Relaxed structures: Tl3Zr on amorphous ZrO2

The learned potential PET-MAD made the oxide and the electrode by melting and quenching. DFT then relaxed the atoms toward forces of 0.1 eV/Å.

A periodic stack of oxide and electrode (O84Tl33Zr53), relaxed in r2SCAN:
170
Lattice="10.5 0 0 0 10.5 0 0 0 26.391" pbc="T T T"
Zr 3.74 9.726 0.105
Zr 3.175 2.81 0.192
Zr 0.993 6.253 0.387
O 7.922 7.951 0.655
Zr 9.352 9.65 0.675
Zr 9.974 2.655 0.86
Zr 6.713 1.37 0.969
O 0.4 4.516 1.166
O 5.008 8.409 1.23
O 5.098 2.992 1.284
O 0.131 8.021 1.282
O 0.144 0.664 1.385
O 3.474 0.798 1.404
O 7.892 3.103 1.447
Zr 6.58 4.66 1.814
O 4.828 5.949 1.825
O 7.628 10.168 1.754
O 2.419 2.902 2.156
O 2.546 9.069 2.179
O 2.045 6.325 2.291
Zr 6.987 8.253 2.37
Zr 1.795 0.461 2.568
O 7.523 6.207 2.768
Zr 3.785 7.5 2.786
O 5.912 1.219 3.015
O 10.271 2.826 2.991
Zr 1.243 4.357 3.228
Zr 4.284 2.619 3.261
Zr 0.724 7.843 3.285
O 10.399 5.947 3.575
O 8.703 8.376 3.551
O 5.835 4.052 3.656
O 0.561 9.867 3.823
O 5.463 8.001 3.874
O 8.6 0.91 4.183
O 2.869 1.183 4.16
O 3.122 4.244 4.216
O 2.482 7.718 4.451
Zr 8.695 6.458 4.554
Zr 6.66 0.878 4.904
Zr 9.477 2.693 4.909
O 8.475 4.48 4.908
O 0.781 3.704 5.176
Zr 9.488 9.806 5.24
O 4.961 2.247 5.293
O 10.353 7.823 5.384
Zr 6.331 4.208 5.596
O 5.091 10.127 5.581
O 6.881 6.379 5.653
O 7.517 9.541 5.718
O 7.455 2.468 5.918
Zr 3.559 0.823 6.005
Zr 5.805 8.165 5.991
O 10.201 1.141 6.198
Zr 2.718 4.172 6.226
Zr 2.083 7.802 6.444
O 4.662 4.567 6.587
O 4.035 7.796 6.716
O 1.925 5.864 6.802
O 2.192 10.001 6.778
O 2.439 2.225 7.067
Zr 0.893 0.837 7.742
Tl 9.612 9.024 8.486
Tl 10.109 5.993 8.773
Tl 6.972 7.548 8.807
Tl 5.266 10.326 9.023
Tl 4.737 2.766 9.582
Tl 10.21 3.113 9.616
Tl 1.914 8.082 9.921
Tl 7.337 4.964 10.274
Tl 2.381 4.973 10.49
Tl 0.217 0.402 10.792
Tl 7.606 2.023 10.854
Tl 4.758 6.974 10.933
Tl 6.91 9.273 11.384
Tl 9.79 8.014 11.727
Tl 3.601 9.812 11.742
Tl 2.529 2.101 12.131
Zr 4.913 4.242 12.2
Tl 10.218 4.823 12.182
Zr 5.599 1.264 13.01
Zr 7.37 6.627 13.118
Zr 8.697 0.409 13.2
Tl 1.798 7.201 13.644
Tl 7.503 3.724 13.713
Zr 2.308 4.278 14.191
Zr 4.639 6.349 14.276
Tl 5.971 9.104 14.486
Tl 1.836 10.264 14.548
Tl 10.246 2.543 14.702
Zr 9.795 5.655 15.088
Tl 9.229 8.735 15.092
Tl 4.924 3.243 15.32
Zr 7.425 1.105 15.621
Tl 6.968 6.457 16.26
Tl 3.627 8.064 16.536
Tl 4.356 0.422 16.618
Tl 1.731 5.506 16.864
Tl 1.893 2.14 17.046
Tl 8.393 3.888 17.105
Tl 9.626 0.589 17.565
Tl 9.88 7.443 17.645
Zr 4.607 5.155 17.66
Tl 6.949 9.324 17.825
Zr 6.397 2.019 18.303
O 4.983 3.521 18.813
O 4.649 6.395 19.353
Zr 0.259 9.513 19.86
O 1.735 0.159 20.24
O 7.612 2.079 20.183
O 8.405 5.945 20.203
Zr 6.523 6.795 20.209
O 5.258 1.133 20.28
O 1.891 5.421 20.292
O 2.997 2.413 20.431
Zr 10.458 6.241 20.44
O 1.267 7.854 20.439
O 10.269 4.031 20.476
Zr 8.254 3.87 20.83
Zr 4.872 3.272 20.898
O 6.377 4.69 20.862
Zr 3.276 6.931 20.915
O 6.588 8.749 20.938
Zr 7.012 0.206 21.102
Zr 3.483 0.346 21.13
O 9.215 9.852 21.084
Zr 1.676 3.651 21.194
O 3.748 8.861 21.281
O 5.267 6.812 21.86
O 3.535 4.418 21.971
O 10.109 6.371 22.38
O 5.45 0.01 22.613
O 5.765 2.822 22.711
O 8.66 3.556 22.815
O 7.889 0.683 22.936
O 3 1.191 22.901
O 2.74 6.769 22.852
Zr 5.515 8.438 23.011
Zr 9.362 9.707 23.145
O 1.148 3.903 23.167
O 0.94 9.414 23.176
O 7.659 8.471 23.315
O 10.184 1.005 23.895
O 7.728 5.654 23.93
Zr 2.838 4.886 23.968
Zr 9.872 5.105 23.956
Zr 5.048 1.381 24.149
Zr 6.161 4.402 24.185
Zr 2.068 8.122 24.212
O 3.847 9.076 24.218
Zr 8.539 2.103 24.316
O 4.689 5.746 24.263
Zr 1.621 0.809 24.414
O 4.119 3.28 24.645
O 1.266 6.125 24.694
O 6.644 2.534 25.103
Zr 7.924 7.404 25.096
O 5.903 7.764 25.071
O 9.343 9.047 25.154
O 9.518 3.53 25.349
O 3.461 1.073 25.387
O 9.596 6.269 25.641
O 1.735 9.761 25.675
O 1.298 2.276 25.93
O 5.661 0.284 25.965
O 2.937 4.898 26.194
O 6.35 5.174 26.209
Zr 4.691 6.513 26.231
O 2.882 7.554 26.175
O 8.626 1.117 26.258

A periodic stack of oxide and electrode (O84Tl33Zr53), relaxed in r2SCAN:
170
Lattice="10.5 0 0 0 10.5 0 0 0 27.1517" pbc="T T T"
O 8.334 7.244 0.03
O 3.123 8.965 0.006
Zr 7.243 0.981 0.296
Zr 6.934 5.58 0.304
O 5.998 9.664 0.324
Zr 2.061 3.393 0.405
O 2.959 1.58 0.671
Zr 9.33 3.404 0.822
O 0.494 4.83 1.076
O 3.058 6.687 1.227
Zr 9.182 8.905 1.326
O 5.453 1.268 1.389
O 0.403 2.26 1.352
O 0.218 7.352 1.482
Zr 2.098 8.572 1.715
O 7.673 2.711 1.843
O 8.534 5.13 1.93
O 8.39 0.239 2.048
O 3.368 3.854 1.96
O 0.473 9.82 1.981
O 5.864 5.283 2.148
O 3.347 10.1 2.486
Zr 3.942 1.87 2.576
O 8.168 7.959 2.728
Zr 3.881 5.732 2.827
Zr 0.332 1.056 3.022
Zr 10.441 5.84 2.957
Zr 7.258 4.407 3.421
Zr 7.294 1.148 3.499
O 5.584 2.799 3.48
O 2.062 1.848 3.616
O 2.543 7.867 3.585
O 6.005 9.94 3.604
O 1.77 5.242 3.704
O 9.296 2.005 3.822
O 5.038 7.38 3.927
Zr 4.14 9.3 4.163
O 9.334 4.702 4.34
O 10.381 7.285 4.409
Zr 7.137 8.371 4.36
O 4.205 1.059 4.74
O 4.26 4.72 4.664
O 7.149 6.039 4.79
O 8.114 10.24 4.784
O 0.496 0.244 5.023
O 7.298 2.814 5.018
Zr 5.139 2.906 5.542
Zr 1.604 7.687 5.539
Zr 2.146 4.554 5.612
Zr 2.293 1.14 5.666
O 2.79 9.529 5.659
Zr 9.325 2.82 5.758
O 0.839 2.95 5.766
Zr 9.142 6.141 6
Zr 5.224 6.325 5.965
O 3.128 6.473 6.129
O 8.418 8.093 6.126
O 5.873 8.291 6.155
O 3.259 2.939 6.323
O 0.677 5.794 6.326
Zr 9.536 9.91 6.256
O 8.612 4.328 6.917
O 5.696 4.449 6.853
O 9.02 1.318 7.027
O 0.507 8.579 6.975
Zr 7.148 8.095 7.882
Tl 5.526 1.023 8.243
Zr 7.133 4.806 8.219
Tl 2.142 1.128 8.867
Zr 8.553 0.569 8.961
Tl 4.389 7.269 9.026
Zr 0.377 9.161 8.997
Tl 9.44 6.499 9.266
Tl 0.097 3.693 9.59
Tl 6.192 9.544 10.63
Tl 4.001 4.58 10.796
Tl 6.861 6.398 10.789
Tl 7.588 3.101 10.872
Tl 4.33 1.655 11.13
Tl 1.381 6.459 11.064
Zr 10.44 1.172 11.295
Zr 9.137 8.837 11.298
Tl 2.154 9.505 11.447
Zr 4.134 7.328 12.152
Zr 7.659 0.779 12.783
Tl 0.44 3.787 12.764
Zr 6.13 5.044 13.332
Tl 9.3 6.233 13.263
Zr 7.029 8.122 13.306
Zr 4.508 10.101 13.441
Tl 2.01 1.258 13.684
Tl 3.168 4.842 14.142
Tl 5.276 2.319 14.315
Tl 1.722 7.872 14.349
Tl 9.707 9.672 14.316
Tl 8.292 3.449 14.672
Tl 4.826 7.397 15.241
Tl 6.629 9.996 15.724
Tl 10.381 1.791 15.78
Tl 0.606 5.123 15.957
Tl 7.97 6.924 16.182
Tl 3.292 10.052 16.329
Tl 5.681 4.64 16.492
Tl 2.792 2.863 16.687
Tl 0.401 8.706 17.213
Tl 3.204 7.044 17.827
Tl 8.622 0.464 18.012
Tl 5.428 1.451 18.027
Tl 5.869 5.502 19.48
O 8.079 8.877 20.088
O 4.621 9.558 20.074
O 0.761 5.121 20.301
O 1.433 8.255 20.663
O 5.7 2.576 20.765
O 3.428 4.572 20.842
O 8.543 3.408 20.913
Zr 2.292 6.188 20.967
Zr 9.863 8.58 20.97
Zr 6.376 9.301 21.039
Zr 3.092 9.442 21.37
O 9.205 6.566 21.5
O 9.867 10.482 21.49
Zr 9.886 4.631 21.585
Zr 4.051 2.943 21.738
O 2.937 1.101 21.804
O 3.735 7.455 21.836
O 7.074 0.337 22.166
Zr 7.04 3.051 22.198
O 6.613 7.67 22.24
O 4.755 9.565 22.685
O 5.554 4.386 22.807
O 1.56 6.141 22.943
O 9.614 8.524 23.126
O 1.722 9.633 23.126
Zr 9.037 0.186 23.271
O 0.268 3.752 23.265
O 8.306 4.654 23.315
O 5.335 2.126 23.432
Zr 8.317 6.742 23.38
Zr 4.931 7.503 23.536
O 2.948 3.187 23.575
Zr 2.032 1.037 23.703
O 8.12 2.059 23.716
Zr 5.787 0.248 24.004
O 0.051 1.197 24.214
Zr 1.027 7.922 24.253
Zr 1.801 4.643 24.409
O 7.554 9.789 24.481
O 4.235 5.798 24.635
O 9.983 6.332 24.614
O 2.997 7.946 24.589
O 6.834 6.953 24.678
Zr 9.334 3.312 24.755
Zr 4.924 3.808 24.778
O 3.4 0.648 25.052
O 5.179 8.946 25.124
O 5.84 1.21 25.892
O 0.641 3.577 25.855
O 1.768 6.09 25.943
O 3.26 3.857 26.035
O 0.34 8.291 26.082
Zr 6.973 8.538 26.105
O 6.209 4.215 26.218
Zr 3.618 7.088 26.336
O 8.832 4.772 26.448
O 8.665 2.187 26.486
Zr 10.31 6.349 26.686
Zr 4.257 0.202 26.919
O 8.433 9.855 26.869
O 5.577 6.951 27.014

A periodic stack of oxide and electrode (O84Tl33Zr53), relaxed in r2SCAN:
170
Lattice="10.5 0 0 0 10.5 0 0 0 27.0719" pbc="T T T"
O 5.824 2.114 0.01
O 3.304 1.864 0.125
Zr 7.996 9.214 0.131
Zr 4.312 3.794 0.239
O 6.04 5.057 0.213
Zr 7.892 1.885 0.41
O 9.833 2.978 0.353
O 2.1 7.922 0.519
O 1.234 0.508 0.859
O 10.027 8.611 0.878
O 9.014 0.345 1.109
O 3.266 5.314 1.104
O 6.497 10.489 1.249
O 8.375 5.673 1.269
O 3.764 10.08 1.401
Zr 6.352 6.487 1.638
O 0.553 5.603 1.666
O 1.637 3.071 1.77
O 4.981 7.915 1.896
O 7.667 8.116 2.02
Zr 2.907 1.383 2.226
O 7.719 2.848 2.199
O 4.354 3.212 2.342
Zr 10.049 3.67 2.329
Zr 2.84 8.407 2.327
Zr 9.568 6.964 2.469
Zr 10.408 10.264 2.481
Zr 2.679 4.575 3.042
O 0.676 8.254 3.133
Zr 5.843 9.53 3.072
O 2.022 10.277 3.191
O 10.312 1.826 3.291
O 4.628 0.792 3.415
Zr 6.119 2.31 3.399
O 2.851 6.617 3.371
O 9.147 5.025 3.511
O 6.286 5.847 3.477
O 7.037 0.604 3.933
O 0.872 4.174 4.083
O 4.091 8.836 4.139
O 9.447 9.894 4.194
O 2.651 2.154 4.282
O 9.191 7.184 4.584
O 6.786 8.685 4.735
O 3.449 4.754 4.979
Zr 0.76 2.236 5.137
O 5.938 3.153 5.144
Zr 3.106 10.478 5.121
Zr 6.852 6.676 5.16
Zr 10.004 5.317 5.326
Zr 3.263 6.941 5.323
Zr 0.289 8.634 5.363
O 1.079 0.314 5.597
Zr 7.98 10.195 5.625
O 1.036 6.59 5.678
O 5.106 6.754 6.042
O 2.368 8.693 5.956
O 7.953 5.211 6.099
Zr 3.946 3.129 6.222
O 9.927 3.422 6.321
O 4.11 1.141 6.353
O 7.908 1.506 6.454
O 9.377 9.092 6.631
O 1.934 3.074 6.733
Zr 7.35 3.348 6.84
O 5.351 3.749 7.611
Zr 0.516 3.278 8.242
Tl 5.981 9.428 8.377
Tl 0.683 6.306 9.001
Tl 0.894 0.497 9.259
Tl 8.94 9.034 9.308
Tl 8.409 4.258 9.496
Zr 5.277 4.395 9.625
Tl 3.697 7.172 9.888
Tl 6.742 1.768 10.201
Tl 2.776 2.822 10.179
Zr 3.675 10.362 10.274
Tl 6.728 7.047 10.646
Zr 1.161 8.53 11.039
Tl 9.932 2.508 11.409
Tl 9.45 6.583 11.942
Tl 1.631 5.222 11.986
Tl 6.298 9.889 11.962
Zr 7.291 4.381 12.286
Zr 4.79 2.435 12.361
Tl 9.338 9.97 12.428
Zr 1.705 0.655 12.62
Tl 4.532 5.722 12.687
Zr 3.675 8.806 12.972
Zr 7.71 1.624 13.786
Tl 0.889 8.11 14.022
Tl 2.587 3.145 14.269
Tl 9.614 4.244 14.311
Tl 7.07 6.703 14.386
Tl 4.819 0.655 14.774
Tl 5.878 3.736 15.087
Tl 10.323 1.053 15.271
Tl 7.418 9.445 15.459
Tl 4.111 7.463 15.675
Zr 2.324 9.87 15.814
Tl 1.536 5.408 16.05
Tl 10.364 7.794 17.011
Tl 8.415 4.574 17.193
Tl 7.15 1.567 17.292
Tl 2.764 2.278 17.278
Tl 4.402 4.915 17.581
Tl 4.816 10.018 17.666
Tl 6.519 7.339 18.075
Tl 0.691 0.081 18.361
Zr 2.828 7.78 18.638
O 2.228 6.223 19.961
O 2.839 8.99 20.323
O 5.226 0.749 20.597
O 4.63 3.992 20.558
O 7.521 3.119 20.656
O 0.003 7.949 20.721
Zr 5.083 9.273 20.742
O 7.102 8.985 20.762
Zr 3.887 5.717 21.166
Zr 1.131 9.626 21.314
Zr 5.65 2.519 21.352
O 10.337 4.328 21.355
Zr 0.849 6.161 21.528
O 5.208 7.199 21.515
O 7.742 6.085 21.722
Zr 8.605 8.146 21.653
O 1.838 1.13 21.801
Zr 8.371 4.112 22.016
Zr 0.955 2.792 22.346
O 2.176 4.474 22.346
O 2.434 7.002 22.486
O 9.675 9.842 22.474
O 4.507 9.738 22.816
O 4.423 2.241 23.02
O 10.011 6.803 22.952
O 9.634 2.384 23.142
O 6.748 3.503 23.087
O 4.629 5.217 23.079
Zr 6.265 6.378 23.243
O 1.905 9.528 23.163
O 7.17 0.74 23.41
O 7.605 8.233 23.525
Zr 3.153 0.669 23.639
Zr 9.144 0.532 24.074
O 1.988 2.466 24.145
Zr 3.194 4.266 24.225
Zr 2.942 7.945 24.201
Zr 6.071 9.526 24.202
O 5.037 7.677 24.266
O 7.845 5.683 24.434
Zr 6.236 2.326 24.672
Zr 9.421 7.256 24.815
O 4.917 0.703 24.938
O 2.918 6.09 25.149
O 4.767 3.666 25.297
O 1.014 7.709 25.29
O 9.467 9.257 25.407
O 0.322 0.871 25.467
O 2.848 9.788 25.464
O 7.761 0.572 25.803
O 7.758 3.208 25.783
O 10.119 5.663 26.005
O 2.171 4.026 26.225
O 6.013 9.173 26.189
Zr 8.1 5.114 26.417
O 7.948 7.313 26.381
Zr 0.884 9.478 26.404
Zr 1.182 2.274 26.721
Zr 1.561 6.045 26.845
Zr 4.889 0.219 26.975

A periodic stack of oxide and electrode (O84Tl33Zr53), relaxed in r2SCAN:
170
Lattice="10.5 0 0 0 10.5 0 0 0 27.3957" pbc="T T T"
O 5.945 3.927 0.08
Zr 7.177 8.791 0.067
Zr 3.503 9.645 0.052
O 8.001 0.158 0.163
O 8.509 3.215 0.217
Zr 7.574 5.376 0.176
Zr 6.646 1.907 0.322
Zr 4.097 5.971 0.446
O 2.092 6.203 0.637
O 10.32 1.449 0.983
O 8.226 7.369 1.174
O 3.864 7.989 1.233
O 0.474 3.926 1.252
O 10.325 9.242 1.372
O 2.509 0.046 1.492
O 3.406 4.341 1.732
O 5.104 1.56 1.777
O 6.167 9.191 1.916
O 0.143 6.7 2.006
O 7.96 4.745 2.139
O 5.509 6.163 2.092
Zr 9.211 3.043 2.218
O 7.529 1.88 2.259
Zr 1.495 5.199 2.393
Zr 0.812 0.317 2.466
Zr 3.88 2.69 2.925
Zr 4.845 7.927 2.978
Zr 9.397 8.02 3.003
Zr 6.484 0.345 3.205
O 8.281 9.791 3.428
O 2.115 1.803 3.473
O 9.995 1.635 3.588
Zr 6.712 5.351 3.579
O 10.27 4.235 3.67
O 2.956 7.128 3.708
O 5.169 4.002 4.027
O 0.36 9.461 4.004
O 7.965 6.9 4.136
O 2.435 4.298 4.241
O 5.22 9.476 4.234
O 4.901 1.503 4.429
O 0.029 6.97 4.657
Zr 0.782 2.802 4.848
O 5.455 6.669 4.818
O 7.643 4.173 5.006
O 7.366 1.203 5.073
Zr 1.771 8.011 5.084
Zr 9.169 0.206 5.162
Zr 3.761 5.446 5.332
Zr 9.416 5.414 5.447
Zr 6.09 2.807 5.618
O 2.712 9.614 5.79
O 0.081 1.35 6.045
Zr 4.516 10.373 5.981
O 8.507 9.117 6.122
Zr 7.058 7.744 6.151
O 0.211 4.17 6.257
O 2.535 6.621 6.307
O 4.577 4.144 6.63
O 8.38 6.351 6.785
O 5.665 9.082 6.828
O 5.008 1.603 7.023
Tl 0.35 2.867 8.489
Zr 4.618 3.045 8.474
Tl 7.644 3.249 8.602
Tl 6.086 6.417 8.881
Tl 8.939 8.413 8.948
Tl 2.325 6.556 9.218
Tl 6.04 9.784 9.568
Tl 3.34 0.722 10.144
Tl 1.022 9.161 10.188
Tl 8.56 0.699 10.372
Tl 2.76 3.915 10.676
Tl 6.006 2.24 11.094
Tl 8.942 4.344 11.119
Tl 4.194 7.902 11.424
Zr 0.704 1.57 11.554
Zr 5.93 5.156 11.608
Tl 7.624 7.617 11.608
Tl 0.596 7.122 12.604
Zr 9.381 9.648 12.952
Zr 2.312 9.791 13.009
Zr 3.399 2.248 13.092
Zr 8.294 2.187 13.13
Zr 0.661 4.151 13.25
Tl 3.44 5.463 13.39
Tl 5.463 10.41 13.504
Zr 8.512 5.735 13.821
Zr 5.931 7.236 14.192
Zr 0.464 1.322 14.418
Tl 6.105 3.979 14.474
Tl 3.24 7.891 15.232
Tl 8.009 0.357 15.513
Tl 9.33 3.513 15.844
Tl 2.242 3.554 15.776
Tl 0.689 6.174 15.824
Tl 0.522 9.179 15.785
Tl 8.266 7.829 15.999
Tl 2.968 0.555 16.177
Tl 4.515 5.547 16.863
Tl 5.339 9.384 16.928
Tl 6.151 2.186 17.05
Tl 7.557 5.254 17.617
Tl 10.281 1.31 17.923
Tl 7.962 9.547 18.453
Tl 3.286 3.217 18.63
O 7.213 2.188 20.795
O 0.526 2.962 20.807
O 5.379 7.212 20.796
O 0.367 9.893 20.768
O 7.749 5.596 20.984
O 2.849 1.144 21.149
O 0.197 6.516 21.138
O 5.601 10.18 21.137
Zr 7.438 0.268 21.356
O 2.869 8.093 21.366
O 4.862 4.257 21.467
Zr 6.895 3.886 21.65
Zr 0.717 1.171 21.683
Zr 0.202 4.672 21.809
Zr 3.988 6.337 21.846
Zr 7.074 7.18 21.83
Zr 0.836 8.328 21.786
Zr 3.817 9.993 22.018
Zr 3.412 2.909 22.116
O 2.356 4.808 22.132
O 8.22 8.884 22.061
O 9.288 1.126 22.411
O 8.816 4.017 22.78
O 1.941 9.839 23.065
O 1.626 2.291 23.236
O 5.625 6.332 23.173
O 4.192 1.211 23.366
O 7.049 0.312 23.475
O 6.512 3.164 23.518
O 3.145 6.921 23.747
O 0.07 8.4 23.742
O 4.665 9.076 23.742
O 0.384 5.201 23.776
O 8.131 6.944 23.773
Zr 8.324 2.007 24.025
O 3.711 3.688 24.061
Zr 8.625 9.033 24.163
Zr 2.251 5.224 24.561
Zr 8.972 5.294 24.575
Zr 2.111 8.593 24.771
Zr 5.415 0.26 24.889
O 9.206 0.308 25.035
Zr 2.59 1.891 25.024
Zr 5.25 7.328 24.975
O 9.454 3.241 25.156
Zr 5.49 3.701 25.28
O 6.724 8.868 25.287
O 7.18 4.96 25.493
O 3.161 10.412 25.502
O 6.849 1.856 25.634
O 1.328 6.762 25.626
O 4.261 5.432 25.817
O 1.804 3.72 25.922
O 4.422 2.084 25.984
O 0.902 1.322 26.101
O 3.73 7.997 26.1
O 9.161 8.503 26.321
O 9.483 5.671 26.627
O 1.268 9.08 26.652
Zr 0.083 3.059 26.817
Zr 10.016 10.388 26.9
O 6.105 6.916 26.965
O 5.407 10.282 26.983
Zr 0.261 7.272 27.354

A periodic stack of oxide and electrode (O84Tl33Zr53), relaxed in r2SCAN:
170
Lattice="10.5 0 0 0 10.5 0 0 0 26.4692" pbc="T T T"
Zr 1.928 2.33 0.148
Zr 1.948 7.907 0.092
Zr 9.591 0.024 0.28
O 0.324 8.972 0.412
Zr 7.317 2.727 0.563
O 3.104 3.979 0.573
Zr 9.644 5.453 0.613
O 0.87 6.366 0.982
O 0.595 3.738 1.077
O 3.486 6.475 1.147
O 5.744 9.499 1.16
O 3.263 1.241 1.267
O 6.186 6.961 1.327
O 3.035 9.096 1.307
O 0.626 1.133 1.395
O 5.911 1.538 1.649
O 5.793 4.165 1.607
O 8.486 4.091 1.715
O 8.493 1.349 1.765
O 8.473 9.278 1.763
Zr 2.101 5.044 2.094
O 8.939 6.57 2.235
Zr 4.569 7.983 2.314
Zr 10.05 2.578 2.642
Zr 7.017 10.45 2.641
Zr 7.092 5.699 2.706
Zr 2.261 0.173 2.771
Zr 5.232 2.91 3.286
O 3.326 3.877 3.302
O 0.312 4.411 3.409
Zr 9.379 8.213 3.397
O 5.067 6.331 3.509
O 0.568 9.561 3.614
O 5.844 9.081 3.734
O 3.826 1.27 3.772
O 1.196 1.793 3.779
O 2.262 6.312 3.775
O 3.35 9.035 3.78
O 6.397 1.357 4.124
O 6.866 4.164 4.103
O 9.14 1.899 4.394
O 7.71 6.788 4.416
O 8.31 9.567 4.401
Zr 3.863 5.487 4.944
O 0.057 7.316 4.869
Zr 0.449 5.357 5.113
Zr 1.918 8.402 5.132
Zr 2.727 2.48 5.205
Zr 4.537 10.301 5.202
Zr 0.044 0.535 5.283
O 4.655 3.598 5.287
Zr 6.762 8.285 5.572
Zr 7.593 1.444 5.845
O 2.103 4.374 5.758
Zr 7.282 5.007 5.944
O 9.239 4.943 5.973
O 5.667 6.397 6.184
O 3.006 6.957 6.162
O 6.369 10.307 6.175
O 3.834 1.281 6.508
O 1.24 1.688 6.463
O 0.833 9.481 6.51
O 9.105 0.63 6.702
O 7.277 3.163 6.941
Zr 2.328 0.114 7.41
Zr 4.374 7.732 7.484
Tl 7.653 8.287 8.47
Tl 5.628 0.307 8.748
Tl 0.237 3.1 8.798
Tl 2.35 5.372 8.835
Zr 7.342 3.1 9.042
Tl 3.836 2.857 9.142
Tl 5.864 5.721 9.395
Tl 10.328 0.164 9.508
Tl 9.085 5.853 9.493
Tl 1.659 8.088 9.562
Tl 2.99 0.146 10.481
Zr 5.782 8.416 10.961
Tl 7.709 0.643 11.09
Zr 9.182 8.425 11.216
Tl 5.864 3.277 11.584
Tl 9.161 3.621 11.674
Zr 0.748 5.853 11.75
Tl 3.788 6.284 11.674
Tl 1.957 2.965 11.905
Zr 7.328 6.232 12.435
Zr 1.988 8.592 12.664
Tl 4.799 0.149 12.895
Tl 10.27 0.247 13.269
Tl 9.931 7.343 13.917
Zr 7.458 9.197 13.85
Tl 4.553 4.159 14.06
Tl 7.565 2.546 14.275
Tl 4.802 7.729 14.272
Tl 0.155 3.76 14.538
Zr 2.208 6.007 14.459
Tl 2.516 1.32 14.685
Tl 7.292 6.096 15.447
Tl 2.078 8.939 15.813
Tl 5.613 0.604 15.888
Tl 9.993 1.093 16.353
Tl 8.85 8.736 16.606
Tl 0.273 6.222 16.789
Tl 5.223 3.591 17.087
Tl 8.545 3.747 17.269
Tl 3.604 6.343 17.306
Tl 5.9 8.394 17.35
Zr 8.174 6.503 18.563
O 1.921 0.419 19.652
O 9.72 6.493 19.919
O 2.623 7.314 20.012
O 1.477 4.123 20.148
O 6.819 6.676 20.131
O 4.655 9.785 20.34
O 4.548 4.835 20.386
O 6.982 0.889 20.462
O 9.977 2.43 20.477
O 8.083 4.143 20.547
Zr 2.65 9.218 20.525
Zr 1.471 1.979 20.672
Zr 2.778 5.486 20.876
Zr 10.039 4.648 20.954
Zr 6.125 8.476 21.006
Zr 6.306 4.998 21.214
O 3.405 2.078 21.39
Zr 8.167 2.127 21.367
O 0.775 9.208 21.435
Zr 5.206 0.997 21.481
O 8.158 8.659 21.515
Zr 9.93 7.713 21.607
O 6.165 2.917 21.774
O 1.007 6.225 22.038
O 4.872 7.395 22.154
O 8.972 6.01 22.459
O 3.051 9.426 22.545
O 6.181 9.919 22.555
O 1.321 1.38 22.73
O 0.081 3.787 22.677
O 2.792 4.468 22.729
O 9.023 0.808 22.823
O 6.359 5.134 23.191
O 4.876 1.591 23.407
O 8.165 3.082 23.409
Zr 3.075 2.538 23.494
O 9.975 8.64 23.55
Zr 8.04 9.57 23.462
Zr 1.145 9.889 23.478
Zr 1.218 5.233 23.863
Zr 6.163 3.138 23.974
Zr 4.061 8.081 23.979
Zr 9.97 2.306 24.093
O 7.274 7.741 24.073
Zr 8.011 5.824 24.234
O 1.413 3.247 24.77
O 4.393 3.883 24.753
O 2.47 6.567 24.785
O 2.342 9.031 24.886
O 0.262 0.554 25.023
O 9.947 5.159 25.016
O 3.144 1.338 25.245
O 5.08 9.394 25.151
O 5.166 6.836 25.353
O 8.008 9.808 25.549
O 6.173 1.746 25.609
O 6.907 4.342 25.639
O 9.018 2.212 25.907
O 8.235 6.676 26.148
Zr 6.739 8.148 26.138
Zr 4.729 0.54 26.387
Zr 4.758 5.098 26.374
